Relaxed structures from a DFT study of N on O's site in amorphous InGaZnO4

They can include metastable forms and reference structures, such as a clean host or a free molecule. Learned potentials proposed many of the starting structures, and made any amorphous part.

A periodic cell (Ga24In24NO95Zn24, charge -1), relaxed in HSE06:
168
Lattice="12.9229 0 0 0 12.9229 0 0 0 12.9229" pbc="T T T"
O 9.654 3.001 0.032
O 1.838 6.856 -0.001
O 5.754 0.712 0.142
O 8.516 8.34 0.09
Ga 6.933 5.047 0.268
Ga 12.728 10.778 0.257
In 3.766 0.458 0.7
O 1.578 4.006 0.682
O 8.734 5.543 0.682
O 11.286 9.811 0.709
O 10.803 0.17 0.806
Ga 9.658 7.099 0.966
O 6.421 10.441 1.007
Ga 3.352 4.172 1.226
In 6.788 8.4 1.243
O 4.71 8.115 1.328
O 3.395 11.088 1.308
O 8.03 12.842 1.437
Ga 0.101 0.722 1.621
O 0.346 11.801 1.608
O 12 2.333 1.654
O 6.883 3.821 1.716
O 2.012 0.903 1.927
Zn 6.577 1.078 1.882
In 9.167 3.905 1.896
In 12.799 4.329 1.927
Ga 1.787 6.924 1.86
Ga 5.121 11.046 2.092
O 3.221 5.83 2.225
Ga 9.639 12.838 2.23
O 10.398 7.636 2.532
Zn 2.081 11.818 2.543
O 4.946 12.82 2.508
Zn 10.918 9.54 2.603
O 2.244 8.511 2.688
O 3.645 3.281 2.825
O 0.381 6.246 2.824
O 7.212 7.22 2.82
O 10.944 4.485 2.9
Ga 4.061 8.393 2.989
O 10.223 11.374 3.171
O 9.594 1.382 3.396
O 12.655 0.698 3.547
O 4.879 9.965 3.529
Ga 6.755 3.666 3.604
O 6.512 1.811 3.712
In 2.094 2.169 3.718
Zn 11.175 6.336 3.735
In 11.403 2.386 3.83
O 0.466 3.405 3.841
O 8.512 4.152 3.878
Zn 3.877 5.005 3.86
O 12.303 9.778 4.05
Zn 1.31 9.351 4.18
Ga 6.359 6.693 4.301
O 1.68 11.272 4.286
Zn 5.038 0.621 4.352
O 5.735 4.945 4.358
O 4.621 7.425 4.426
In 12.468 11.877 4.543
O 7.931 9.795 4.725
O 3.215 0.97 4.849
Zn 8.175 1.296 4.786
Zn 1.008 6.302 4.768
Zn 9.168 11.25 4.772
Zn 6.004 10.221 5.073
O 2.766 5.487 5.404
O 12.215 5.708 5.423
O 10.312 7.752 5.419
O 1.608 8.004 5.566
O 5.081 12.052 5.63
Zn 9.278 3.939 5.659
Ga 8.582 8.367 5.664
Zn 11.443 9.299 5.7
O 11.075 2.922 5.842
Zn 12.851 3.891 5.908
O 7.179 7.184 5.87
Zn 3.446 7.349 5.933
O 8.161 12.545 5.868
O 7.82 2.713 6.019
O 10.875 11.5 5.974
In 2.761 12.21 5.957
O 1.745 3.025 6.335
O 0.628 12.77 6.373
Ga 2.913 4.353 6.849
Zn 10.962 6.343 6.765
O 2.532 10.426 6.92
O 5.906 9.868 6.995
Zn 6.471 12.045 6.977
Zn 1.272 9.022 7.231
O 9.716 4.931 7.342
O 4.568 3.763 7.384
O 12.359 9.616 7.362
O 8.678 8.815 7.477
In 9.389 12.373 7.587
In 1.032 1.595 7.714
O 4.122 7.762 7.717
Zn 4.131 9.889 7.723
Ga 7.709 2.258 7.755
In 6.617 8.11 7.838
In 12.404 11.696 7.766
O 2.951 0.626 7.872
O 6.317 0.994 7.965
O 9.349 1.431 8.107
O 12.8 3.536 8.067
In 10.886 2.798 8.216
O 2.296 5.389 8.273
In 4.493 1.954 8.364
O 11.346 7.223 8.402
O 12.112 0.884 8.508
In 10.409 9.106 8.619
O 7.62 11.792 8.695
Zn 5.891 4.537 8.787
Ga 8.541 5.199 8.768
O 6.922 6.292 8.807
O 10.575 11.224 8.796
Ga 2.973 6.992 8.929
N 7.609 3.59 9.028
O 1.458 8.069 9.002
Zn 0.792 4.638 9.279
O 4.073 10.853 9.402
O 0.876 11.732 9.465
Ga 12.703 7.522 9.574
Ga 6.542 0.017 9.791
In 2.901 12.56 9.832
O 6.36 8.807 9.941
O 4.781 0.76 10.1
O 1.551 1.474 10.105
O 4.664 3.506 10.072
O 10.464 3.65 10.136
Zn 8.058 10.559 10.175
O 9.073 8.908 10.274
O 9.035 5.956 10.4
O 11.909 8.989 10.37
In 12.634 0.436 10.515
O 12.837 5.952 10.515
O 3.772 6.496 10.507
Zn 0.402 10.249 10.538
Ga 5.195 10.075 10.603
O 7.429 1.185 10.88
In 8.637 2.869 10.906
In 7.637 7.397 10.92
O 1.868 4.314 10.985
Ga 3.703 4.71 10.998
O 6.4 11.425 11.04
O 10.652 1.05 11.224
In 10.8 5.361 11.366
In 5.609 2.205 11.624
O 12.012 11.605 11.638
O 4.051 9.294 11.823
O 6.95 3.795 11.875
O 9.044 11.144 11.888
O 2.922 12.284 11.931
In 1.721 2.441 11.998
In 10.294 9.143 11.951
Ga 10.328 12.354 12.056
Ga 0.868 5.458 12.192
O 1.193 9.927 12.308
O 10.827 7.143 12.449
O 0.085 1.315 12.524
O 6.349 6.737 12.494
In 4.099 7.206 12.518
Ga 2.894 10.531 12.542
O 3.637 2.406 12.746
O 4.257 5.02 12.738
O 12.213 4.704 12.785
Zn 7.243 11.894 12.836
Ga 11.128 1.934 12.911
